Relaxed point defects in C5H13O4N3S (P-1)

Each is one defect in a periodic cell, named by the atoms that it adds and removes. Nearby atoms may have rearranged, and its site needn't be the most stable one. Unless it was free, the lattice is the bulk crystal's, which may come from another functional.

Si in place of one C atom (C29H78N18O24S6Si), loosely relaxed in r2SCAN+rVV10:
156
Lattice="-8.9795 -6.1824 0.0246 -0.7816 -3.9791 11.0995 -10.796 6.2942 0.2055" pbc="T T T"
O -6.866 -4.61 0.166
O -11.003 1.638 0.196
O -4.46 1.622 0.191
H -7.909 -1.729 0.575
H -6.73 -3.782 0.707
H -13.308 -3.73 0.749
H -14.506 -1.678 0.651
H -3.558 -1.207 0.745
H -12.151 4.488 0.683
H -10.115 -1.158 0.786
H -16.752 -1.14 0.795
H -10.882 2.454 0.751
H -4.505 0.04 0.884
H -11.066 0.085 0.91
H -17.702 0.11 0.951
H -10.123 -3.798 1.229
O -4.376 -0.886 1.203
O -17.61 -0.846 1.192
O -10.953 -0.848 1.219
H -7.759 2.437 1.225
H -5.817 -1.779 1.319
H -12.362 -1.727 1.391
H -14.443 2.498 1.414
H -10 4.466 1.411
O -13.187 -2.265 1.52
O -6.642 -2.312 1.451
O -10.828 3.928 1.548
C -10.099 -3.752 2.32
C -7.741 2.498 2.316
H -6.772 -2.404 2.46
H -13.351 -2.342 2.507
C -14.397 2.53 2.505
H -10.995 3.857 2.529
H -4.535 -3.362 2.696
H -11.029 -3.318 2.69
H -9.228 -3.186 2.659
H -15.873 -3.078 2.668
H -8.679 2.924 2.673
H -13.541 3.127 2.829
S -9.971 -5.454 2.86
H -6.699 -4.875 2.884
S -7.567 0.81 2.889
H -10.98 1.311 2.916
H -4.357 1.273 2.87
S -14.209 0.827 3.022
H -4.051 -1.055 3.061
H -10.608 -1.005 3.071
H -17.174 -0.838 3.077
C -13.23 -4.867 3.971
C -6.704 -4.866 3.968
O -6.943 -2.5 3.973
C -10.895 1.341 3.994
O -13.597 -2.519 4.085
N -10.526 -0.997 4.09
N -3.907 -1.03 4.073
N -17.13 -0.907 4.091
O -11.299 3.684 4.136
H -17.036 -1.825 4.514
C -9.862 -5.263 4.564
C -13.368 -3.649 4.628
C -6.831 -3.626 4.602
H -10.343 -1.867 4.577
H -3.814 -1.91 4.572
C -7.506 1.05 4.617
H -9.672 -7.374 4.722
C -10.663 0.172 4.726
C -4.031 0.151 4.689
C -11.057 2.546 4.665
H -7.131 -1.009 4.808
C -14.143 1.01 4.753
H -13.815 -1.058 4.889
C -17.327 0.188 4.86
N -9.699 -6.444 5.231
N -9.959 -4.083 5.156
N -7.674 2.231 5.169
N -7.261 -0.093 5.307
N -13.924 -0.157 5.408
N -14.265 2.174 5.351
N -6.542 -6.291 5.994
N -13.248 -3.686 6.01
N -6.849 -3.556 5.981
N -10.946 2.484 6.044
N -12.883 -6.017 6.083
N -10.565 0.161 6.097
H -6.866 -2.606 6.391
C -3.374 -4.125 6.513
C -9.708 -4.046 6.486
H -13.38 -2.778 6.523
C -9.424 -6.473 6.57
C -16.556 -3.891 6.565
H -11.054 3.373 6.563
C -13.015 -4.847 6.667
H -10.23 -2.071 6.703
H -3.675 -2.08 6.656
H -16.931 -1.814 6.682
C -7.154 -0.075 6.692
C -10.71 1.32 6.699
C -13.805 -0.208 6.784
Si -7.032 -4.976 6.892
N -3.456 -2.943 7.141
O -9.356 -7.565 7.17
C -9.13 -5.189 7.185
N -9.919 -2.93 7.156
N -16.727 -2.708 7.161
O -13.549 -1.341 7.32
O -6.909 -1.181 7.277
C -7.317 1.153 7.314
C -13.96 0.999 7.456
H -9.792 -2.934 8.181
H -3.398 -2.935 8.159
H -16.622 -2.696 8.174
H -9.249 -5.183 8.267
H -16.215 -4.961 8.415
S -12.884 -4.656 8.397
S -10.625 1.523 8.428
H -13.872 1.031 8.533
H -11.909 -6.843 8.576
H -11.262 -0.784 8.649
H -4.726 -0.72 8.56
H -9.473 -0.571 8.554
H -9.592 -7.77 8.83
H -7.158 -1.408 8.821
C -12.821 -6.366 8.933
S -6.35 -4.683 8.862
H -13.772 -1.512 8.904
H -16.102 -0.557 8.897
C -10.407 -0.174 8.954
H -7.05 -7.016 9.066
C -6.14 -6.446 9.264
O -9.767 -7.834 9.799
O -7.318 -1.557 9.804
H -10.596 -8.379 9.919
H -8.129 -2.117 9.897
O -13.914 -1.603 9.893
H -12.808 -6.323 10.025
O -9.553 -3.053 9.971
H -14.751 -2.128 10.02
H -10.347 -0.128 10.044
O -2.981 -3.069 10.051
O -16.169 -2.982 10.149
H -5.917 -6.492 10.33
H -9.409 -3.968 10.323
H -2.878 -4.014 10.327
H -10.376 -2.731 10.426
H -16.043 -3.914 10.455
H -3.816 -2.754 10.487
H -9.622 -6.333 10.553
H -16.985 -2.669 10.611
H -7.207 -0.112 10.586
H -8.424 -8.4 10.68
H -12.583 -2.155 10.727
H -6.003 -2.168 10.682
H -13.846 -0.122 10.657
O -16.051 -5.465 11.145
O -9.465 -5.504 11.074
O -13.712 0.705 11.196

Si in place of one C atom (C29H78N18O24S6Si, charge +2), relaxed in r2SCAN+rVV10:
156
Lattice="-8.9795 -6.1824 0.0246 -0.7816 -3.9791 11.0995 -10.796 6.2942 0.2055" pbc="T T T"
O -6.857 -4.634 0.177
O -10.923 1.661 0.187
O -12.93 4.721 0.211
H -7.914 -1.673 0.35
O -4.452 1.737 0.29
H -6.675 -3.732 0.556
H -14.544 -1.691 0.615
H -10.145 -1.188 0.684
H -10.776 2.471 0.74
H -12.11 4.539 0.744
H -13.351 -3.61 0.843
H -16.672 -1.16 0.842
H -3.511 -1.096 0.824
H -11.009 0.102 0.853
H -17.595 0.112 1.033
H -4.459 0.167 0.964
H -10.209 -3.797 1.139
H -5.719 -1.616 1.105
O -10.954 -0.845 1.142
O -6.538 -2.191 1.169
H -7.676 2.332 1.163
O -4.341 -0.77 1.264
H -12.415 -1.62 1.442
O -17.444 -0.807 1.369
H -9.925 4.5 1.483
O -13.267 -2.098 1.618
H -14.981 2.383 1.606
O -10.756 3.966 1.559
H -6.646 -2.346 2.132
C -10.137 -3.737 2.227
C -7.719 2.395 2.253
H -9.289 -3.114 2.518
H -11 3.872 2.518
H -11.072 -3.354 2.639
H -13.428 -2.129 2.602
H -8.681 2.815 2.551
H -6.884 2.995 2.625
C -14.754 2.514 2.668
S -9.899 -5.428 2.767
S -7.577 0.709 2.833
H -11.21 1.258 2.838
H -13.672 2.594 2.836
H -6.789 -5.172 2.9
H -4.495 -2.939 2.895
H -13.426 -4.657 2.98
H -10.655 -1.033 2.968
H -17.119 -1.13 3.096
H -4.003 -0.817 3.109
S -15.253 0.992 3.465
C -6.231 -5.124 3.845
O -6.513 -2.745 3.794
C -11.098 1.286 3.916
N -10.582 -1.03 3.99
C -13.28 -4.621 4.053
N -17.138 -1.22 4.123
N -3.885 -0.78 4.125
O -11.523 3.627 4.083
O -13.741 -2.288 4.23
C -9.839 -5.256 4.476
C -6.528 -3.768 4.51
H -17.134 -2.162 4.535
H -10.362 -1.89 4.478
H -9.794 -7.385 4.637
C -10.76 0.127 4.634
C -7.496 0.928 4.557
C -11.23 2.492 4.597
C -13.443 -3.421 4.742
H -3.72 -1.628 4.652
H -6.986 -1.078 4.675
C -4.024 0.395 4.754
C -17.244 -0.129 4.875
N -9.732 -6.452 5.138
N -9.899 -4.075 5.07
H -14.013 -0.935 5.07
C -14.478 1.139 5.085
N -7.201 -0.227 5.211
N -7.689 2.077 5.164
N -3.714 -3.988 5.434
N -14.104 -0.026 5.625
N -6.815 -3.718 5.81
N -10.595 0.117 5.999
N -11.033 2.432 5.967
N -12.854 -5.803 6.144
N -13.273 -3.484 6.114
H -6.877 -2.739 6.224
N -17.436 -0.154 6.159
C -9.669 -4.045 6.403
C -9.456 -6.496 6.476
H -11.137 3.314 6.492
C -16.512 -4.101 6.559
H -10.206 -2.082 6.637
C -7.077 -0.281 6.592
C -10.733 1.272 6.611
H -13.384 -2.596 6.653
H -16.955 -2.077 6.727
Si -7.091 -5.084 6.837
C -13.006 -4.649 6.755
C -3.376 -3.956 6.775
H -3.726 -1.934 6.891
C -13.767 -0.054 6.988
O -9.437 -7.575 7.082
C -9.077 -5.21 7.094
N -9.876 -2.943 7.082
O -6.816 -1.416 7.118
N -16.648 -2.931 7.192
C -7.24 0.922 7.264
N -3.407 -2.769 7.375
O -13.435 -1.168 7.489
C -13.85 1.164 7.664
H -9.76 -2.953 8.117
H -9.241 -5.21 8.175
H -16.553 -2.927 8.21
S -10.569 1.476 8.329
H -16.114 -5.225 8.366
H -3.285 -2.749 8.392
S -12.878 -4.476 8.483
H -9.377 -0.593 8.459
H -11.841 -6.639 8.645
H -11.166 -0.83 8.599
H -13.638 -6.742 8.662
S -6.244 -4.724 8.714
H -16.2 -0.697 8.745
H -13.631 1.187 8.723
H -9.592 -7.876 8.787
H -7.049 -1.562 8.758
C -10.31 -0.208 8.875
C -12.764 -6.185 9.009
H -13.753 -1.447 9.091
H -7.084 -6.977 9.175
C -6.111 -6.48 9.192
O -7.249 -1.627 9.733
O -9.715 -7.921 9.76
H -8.071 -2.174 9.826
H -10.562 -8.418 9.941
O -9.536 -3.054 9.851
H -10.227 -0.149 9.964
H -12.748 -6.146 10.101
O -16.174 -3.039 10.115
H -14.764 -2.141 10.114
O -13.947 -1.575 10.056
H -5.728 -6.48 10.213
H -9.446 -3.987 10.178
O -2.973 -3.016 10.2
H -10.337 -2.705 10.325
H -9.641 -6.381 10.42
H -16.053 -3.981 10.399
H -2.902 -3.966 10.471
H -7.204 -0.171 10.523
H -17.003 -2.742 10.561
H -3.798 -2.664 10.631
H -8.416 -8.481 10.673
H -5.971 -2.098 10.739
H -12.544 -2.134 10.784
H -13.875 -0.097 10.797
O -9.509 -5.52 10.895
O -16.088 -5.525 11.092

Si in place of one C atom (C29H78N18O24S6Si, charge -1, atomic moments summing to 0.6 μB), relaxed in r2SCAN+rVV10:
156
Lattice="-8.9795 -6.1824 0.0246 -0.7816 -3.9791 11.0995 -10.796 6.2942 0.2055" pbc="T T T"
O -6.871 -4.609 0.154
O -11.018 1.617 0.203
O -4.44 1.634 0.193
H -7.912 -1.759 0.605
H -6.741 -3.791 0.712
H -14.504 -1.667 0.683
H -3.562 -1.196 0.746
H -12.158 4.49 0.697
H -13.29 -3.725 0.761
H -10.109 -1.183 0.807
H -16.776 -1.133 0.801
H -10.901 2.436 0.759
H -4.509 0.046 0.879
H -17.743 0.106 0.942
H -11.058 0.066 0.918
H -9.941 -3.83 1.174
O -17.65 -0.853 1.17
O -10.945 -0.863 1.239
O -4.389 -0.883 1.192
H -7.792 2.419 1.229
H -5.828 -1.791 1.332
H -12.352 -1.735 1.416
H -14.495 2.519 1.419
H -10.034 4.446 1.425
O -13.185 -2.261 1.543
O -6.644 -2.331 1.477
O -10.848 3.888 1.553
C -9.97 -3.79 2.265
C -7.765 2.486 2.319
H -6.771 -2.412 2.496
H -13.353 -2.341 2.531
C -14.426 2.548 2.51
H -11.027 3.81 2.536
H -10.853 -3.236 2.583
H -4.558 -3.352 2.721
H -9.058 -3.329 2.654
H -15.893 -3.093 2.666
H -8.698 2.914 2.685
S -10.089 -5.492 2.806
H -13.566 3.147 2.818
H -6.734 -4.858 2.892
S -7.59 0.798 2.895
H -10.983 1.227 2.934
H -4.381 1.294 2.87
S -14.223 0.844 3.018
H -10.573 -1.072 3.132
H -4.052 -1.031 3.051
H -17.197 -0.819 3.08
C -6.723 -4.851 3.977
C -13.262 -4.849 3.971
O -6.939 -2.48 3.988
C -10.904 1.275 4.011
O -13.634 -2.503 4.092
N -10.501 -1.057 4.149
N -3.918 -1.009 4.063
N -17.089 -0.885 4.088
O -11.354 3.608 4.106
C -9.934 -5.291 4.526
H -17.044 -1.809 4.504
C -13.396 -3.636 4.632
C -6.845 -3.615 4.619
H -10.329 -1.931 4.639
H -3.812 -1.888 4.561
C -7.521 1.047 4.623
H -9.756 -7.386 4.719
C -4.039 0.17 4.684
C -11.09 2.491 4.66
H -7.123 -1.009 4.825
C -10.663 0.122 4.764
C -14.166 1.021 4.751
H -13.854 -1.052 4.889
C -17.329 0.204 4.868
N -9.741 -6.473 5.222
N -10.069 -4.117 5.165
N -7.706 2.229 5.164
N -7.257 -0.086 5.32
N -14.283 2.186 5.347
N -13.953 -0.147 5.406
N -6.539 -6.279 5.992
N -13.272 -3.677 6.012
N -6.865 -3.556 5.989
N -10.981 2.466 6.042
N -12.888 -6.002 6.075
N -10.582 0.143 6.135
H -6.879 -2.611 6.398
C -9.449 -6.503 6.532
C -9.767 -4.083 6.455
C -3.394 -4.111 6.509
H -13.4 -2.773 6.528
C -16.588 -3.878 6.56
H -3.667 -2.06 6.646
H -11.095 3.373 6.55
C -13.016 -4.836 6.665
H -16.983 -1.791 6.666
C -7.132 -0.055 6.704
C -10.737 1.313 6.712
H -10.359 -2.122 6.772
C -13.839 -0.193 6.783
Si -7.115 -4.984 6.902
N -3.479 -2.929 7.134
N -16.778 -2.691 7.144
O -9.398 -7.608 7.16
C -9.077 -5.213 7.154
N -9.948 -2.957 7.177
O -13.597 -1.328 7.322
O -6.843 -1.144 7.296
C -7.326 1.176 7.314
C -13.981 1.014 7.452
H -9.299 -5.227 8.228
H -9.793 -2.979 8.185
H -3.402 -2.918 8.15
H -16.675 -2.674 8.155
H -16.214 -4.925 8.413
S -12.88 -4.652 8.396
S -10.645 1.52 8.441
H -11.845 -6.812 8.504
H -9.496 -0.577 8.523
H -13.902 1.047 8.53
H -4.656 -0.738 8.586
H -11.272 -0.784 8.706
H -9.569 -7.738 8.762
S -6.282 -4.657 8.838
H -7.131 -1.377 8.83
C -12.748 -6.362 8.916
H -13.794 -1.493 8.902
H -16.192 -0.598 8.89
C -10.405 -0.174 8.97
H -7.127 -6.929 9.13
C -6.174 -6.415 9.28
O -9.721 -7.811 9.747
O -7.298 -1.517 9.813
H -10.547 -8.35 9.881
H -8.098 -2.095 9.912
O -13.923 -1.592 9.893
H -12.676 -6.327 10.006
O -2.96 -3.053 10.035
H -14.761 -2.113 10.024
O -9.485 -3.033 10.067
H -10.293 -0.121 10.055
O -16.171 -2.976 10.165
H -5.909 -6.464 10.337
H -2.856 -3.994 10.319
H -9.355 -3.962 10.383
H -9.597 -6.329 10.541
H -16.045 -3.905 10.481
H -10.333 -2.735 10.484
H -3.789 -2.739 10.483
H -8.412 -8.383 10.65
H -16.992 -2.659 10.618
H -7.199 -0.093 10.608
H -12.586 -2.172 10.723
H -5.981 -2.148 10.682
H -13.847 -0.109 10.662
O -9.461 -5.521 11.099
O -16.051 -5.451 11.179
O -13.711 0.715 11.202

Si in place of one C atom (C29H78N18O24S6Si, charge -2), relaxed in r2SCAN+rVV10:
156
Lattice="-8.9795 -6.1824 0.0246 -0.7816 -3.9791 11.0995 -10.796 6.2942 0.2055" pbc="T T T"
O -6.893 -4.617 0.128
O -11.094 1.585 0.234
O -4.432 1.78 0.169
H -7.986 -1.828 0.587
H -3.639 -1.1 0.61
H -6.767 -3.799 0.679
H -14.568 -1.637 0.659
H -13.332 -3.604 0.78
H -10.184 -1.253 0.843
H -4.594 0.133 0.771
H -10.949 2.41 0.777
H -12.177 4.636 0.769
H -16.778 -1.122 0.854
O -4.547 -0.841 0.905
H -11.092 0.023 0.962
H -17.758 0.096 1.025
H -9.85 -3.839 1.256
H -5.862 -1.762 1.283
O -10.983 -0.897 1.306
O -17.616 -0.842 1.304
H -14.389 2.36 1.282
H -7.737 2.449 1.333
H -10.029 4.411 1.446
O -6.654 -2.336 1.458
H -12.471 -1.668 1.502
O -13.339 -2.132 1.607
O -10.835 3.844 1.557
C -9.991 -3.866 2.34
C -14.32 2.468 2.366
C -7.724 2.478 2.425
H -4.436 -3.368 2.544
H -6.795 -2.393 2.454
H -10.951 3.692 2.545
H -10.987 -3.489 2.58
H -13.57 -2.162 2.6
H -13.449 3.072 2.627
H -13.354 -4.393 2.722
S -9.854 -5.591 2.824
H -6.781 -4.919 2.822
H -9.226 -3.258 2.828
H -15.856 -3.116 2.811
H -8.666 2.886 2.792
H -4.013 -1.178 2.934
S -7.545 0.773 2.944
S -14.158 0.801 2.997
H -10.893 1.007 3
H -17.254 -0.951 3.209
H -10.662 -1.295 3.262
C -13.152 -4.49 3.781
C -6.668 -4.876 3.896
N -3.715 -1.178 3.904
O -7.028 -2.528 4.013
O -13.963 -2.28 4.12
C -10.828 1.077 4.076
O -11.098 3.436 4.097
H -3.4 -2.091 4.215
N -17.132 -0.926 4.22
N -10.595 -1.276 4.276
Si -12.287 -5.847 4.582
C -6.81 -3.664 4.556
C -13.481 -3.423 4.565
C -10.397 -5.523 4.663
H -16.952 -1.796 4.708
C -7.451 0.973 4.673
C -14.097 1.077 4.723
C -10.93 2.323 4.687
H -9.59 -7.525 4.787
H -10.481 -2.172 4.763
H -7.061 -1.082 4.822
C -17.255 0.253 4.843
H -13.934 -1.022 4.935
C -10.671 -0.071 4.858
N -14.185 2.278 5.244
N -9.678 -6.637 5.291
N -10.112 -4.246 5.261
N -7.189 -0.177 5.336
N -7.642 2.134 5.258
N -13.949 -0.058 5.438
N -6.696 -3.704 5.932
N -6.342 -6.032 6.004
N -13.333 -3.469 5.968
N -10.847 2.339 6.073
N -10.59 -0.006 6.228
N -12.758 -5.764 6.25
C -3.329 -3.931 6.407
H -3.643 -1.87 6.443
C -9.815 -4.271 6.547
H -6.803 -2.803 6.452
H -13.535 -2.601 6.484
C -9.461 -6.647 6.633
C -6.482 -4.865 6.592
H -10.894 3.284 6.564
C -13.053 -4.605 6.696
C -16.523 -4.032 6.651
C -7.09 -0.21 6.714
H -10.07 -2.241 6.798
H -16.882 -1.989 6.776
C -13.864 -0.022 6.817
C -10.684 1.188 6.766
N -3.448 -2.718 6.967
O -9.092 -7.775 7.18
N -9.639 -3.068 7.195
C -9.595 -5.448 7.32
N -16.695 -2.856 7.269
O -6.823 -1.33 7.265
O -13.721 -1.134 7.425
C -7.297 0.996 7.373
C -13.948 1.232 7.413
H -3.381 -2.66 7.981
H -9.659 -3.105 8.211
S -6.36 -4.664 8.323
H -16.581 -2.823 8.282
H -9.357 -5.387 8.372
H -7.135 -6.922 8.494
H -16.195 -5.141 8.475
S -13.148 -4.29 8.46
H -13.896 1.319 8.489
S -10.62 1.414 8.498
H -11.849 -6.283 8.61
H -9.434 -7.817 8.669
H -11.319 -0.878 8.703
H -9.535 -0.712 8.668
H -16.136 -0.529 8.663
H -13.6 -6.63 8.784
C -6.255 -6.373 8.842
H -7.154 -1.495 8.805
H -13.86 -1.307 8.976
C -10.466 -0.286 9.041
C -12.791 -5.946 9.05
O -9.655 -7.84 9.67
H -10.521 -8.311 9.782
O -7.334 -1.551 9.794
H -6.221 -6.341 9.933
O -3.002 -2.939 9.928
H -8.125 -2.131 9.945
O -13.988 -1.433 9.969
H -12.7 -5.873 10.137
H -14.803 -1.988 10.073
H -10.443 -0.242 10.132
O -9.479 -3.054 10.245
O -16.2 -2.923 10.177
H -2.873 -3.849 10.289
H -3.786 -2.582 10.417
H -9.623 -6.388 10.477
H -9.412 -4.012 10.487
H -16.067 -3.862 10.454
H -8.435 -8.393 10.607
H -10.362 -2.763 10.577
H -17.041 -2.639 10.624
H -7.249 -0.082 10.571
H -12.64 -2.171 10.743
H -5.986 -2.021 10.67
H -13.834 0.024 10.722
O -9.529 -5.599 11.079
O -16.114 -5.438 11.137
O -13.69 0.865 11.236

Si in place of one C atom (C29H78N18O24S6Si, charge +1, atomic moments summing to 0.6 μB), relaxed in r2SCAN+rVV10:
156
Lattice="-8.9795 -6.1824 0.0246 -0.7816 -3.9791 11.0995 -10.796 6.2942 0.2055" pbc="T T T"
O -6.727 -4.61 0.065
O -11.055 1.637 0.311
H -14.517 -1.729 0.426
H -13.393 -3.665 0.507
H -6.559 -3.785 0.595
H -7.877 -1.746 0.571
H -3.521 -1.048 0.711
H -4.53 0.154 0.733
H -12.1 4.602 0.736
H -16.733 -1.167 0.78
H -10.906 2.472 0.833
H -10.115 -1.175 0.914
H -17.6 0.127 0.968
H -11.053 0.093 1.004
O -4.376 -0.742 1.107
H -7.54 2.239 1.172
H -10.181 -3.788 1.301
H -12.325 -1.669 1.344
H -5.704 -1.709 1.274
O -17.513 -0.813 1.27
O -10.949 -0.837 1.337
H -14.029 2.342 1.334
O -6.506 -2.293 1.369
O -13.182 -2.189 1.442
H -9.943 4.502 1.421
O -10.76 3.955 1.57
H -6.746 -2.35 2.336
C -7.642 2.301 2.257
C -10.16 -3.74 2.394
H -4.293 -3.367 2.44
H -13.394 -2.16 2.387
C -14.145 2.432 2.416
H -8.552 2.847 2.516
H -10.883 3.874 2.559
H -6.77 -4.879 2.723
H -9.314 -3.135 2.73
H -6.768 2.768 2.713
H -11.106 -3.343 2.762
S -7.801 0.603 2.813
H -13.3 2.979 2.84
S -9.972 -5.437 2.934
H -13.47 -4.424 3.048
H -3.858 -1.066 3.05
S -14.173 0.751 3.036
H -11.08 1.275 3
H -10.976 -1.07 3.224
H -17.194 -0.903 3.155
C -6.642 -4.813 3.795
O -7.248 -2.519 3.88
C -13.409 -4.518 4.13
N -3.836 -1.207 4.059
C -11.016 1.316 4.08
N -11.073 -1.055 4.242
N -17.034 -0.853 4.164
O -11.017 3.694 4.162
H -3.776 -2.184 4.339
C -6.875 -3.597 4.436
C -7.938 0.826 4.497
H -8.254 -1.227 4.63
C -9.783 -5.239 4.654
H -17.071 -1.715 4.691
C -10.984 2.555 4.722
H -9.431 -7.299 4.773
H -10.89 -1.914 4.754
C -11.005 0.149 4.844
C -17.195 0.342 4.766
C -14.115 1.009 4.754
C -13.295 -3.485 4.964
H -14.031 -1.047 5.019
Si -4.275 0.077 5.03
N -7.78 1.992 5.082
N -8.202 -0.365 5.206
N -9.517 -6.403 5.298
N -9.884 -4.076 5.258
N -14.11 2.201 5.299
N -14.053 -0.138 5.482
N -6.7 -3.604 5.817
O -5.682 -0.473 5.81
N -6.291 -5.922 5.927
N -10.895 2.521 6.103
N -10.916 0.163 6.213
N -13.012 -3.444 6.28
H -6.875 -2.719 6.302
N -12.344 -5.719 6.442
C -16.576 -4.204 6.438
C -6.434 -4.75 6.504
C -3.216 -4.027 6.462
H -3.072 -1.966 6.485
C -7.955 -0.542 6.489
C -9.705 -4.088 6.618
H -10.893 3.45 6.605
C -9.32 -6.454 6.665
H -16.86 -2.202 6.725
H -13.323 -2.605 6.816
H -10.111 -2.071 6.78
C -10.855 1.348 6.781
C -13.997 -0.128 6.87
C -12.577 -4.586 6.978
N -3.163 -2.816 7.026
N -16.646 -3.105 7.149
O -5.936 0.29 7.076
C -7.331 0.679 7.111
O -9.072 -7.595 7.194
C -9.406 -5.246 7.34
N -9.836 -2.919 7.26
O -13.962 -1.252 7.467
C -13.974 1.121 7.467
H -3.077 -2.765 8.043
S -6.297 -4.535 8.226
H -16.479 -3.116 8.179
H -7.553 0.771 8.18
H -9.816 -2.923 8.279
H -9.267 -5.211 8.413
H -7.522 -1.516 8.424
H -7.093 -6.783 8.499
H -13.908 1.197 8.544
S -10.69 1.546 8.504
H -16.095 -0.419 8.582
S -12.483 -4.312 8.717
H -11.649 -0.651 8.674
H -9.855 -0.689 8.744
H -9.403 -7.743 8.785
H -11.526 -6.498 8.786
C -6.191 -6.237 8.786
H -13.31 -6.55 8.922
H -13.926 -1.386 9.08
C -10.754 -0.157 9.058
C -12.402 -6.029 9.233
O -7.449 -1.54 9.403
H -8.202 -2.112 9.726
O -9.602 -7.805 9.764
H -10.447 -8.317 9.868
H -6.112 -6.176 9.875
O -16.222 -3.073 9.904
O -2.901 -2.98 9.95
H -14.832 -2.11 10.116
O -14.03 -1.528 10.063
H -10.787 -0.105 10.148
O -9.476 -2.996 10.227
H -12.307 -6.022 10.32
H -16.082 -3.989 10.251
H -2.806 -3.902 10.294
H -3.758 -2.651 10.31
H -6.008 -2.059 10.349
H -7.225 -0.144 10.334
H -17.012 -2.726 10.407
H -9.4 -3.95 10.485
H -8.313 -8.38 10.612
H -9.596 -6.326 10.559
H -10.345 -2.695 10.594
H -12.629 -2.154 10.842
H -13.856 -0.016 10.772
O -16.088 -5.545 10.958
O -5.312 -2.258 11.016
O -9.476 -5.525 11.137
O -13.648 0.835 11.241
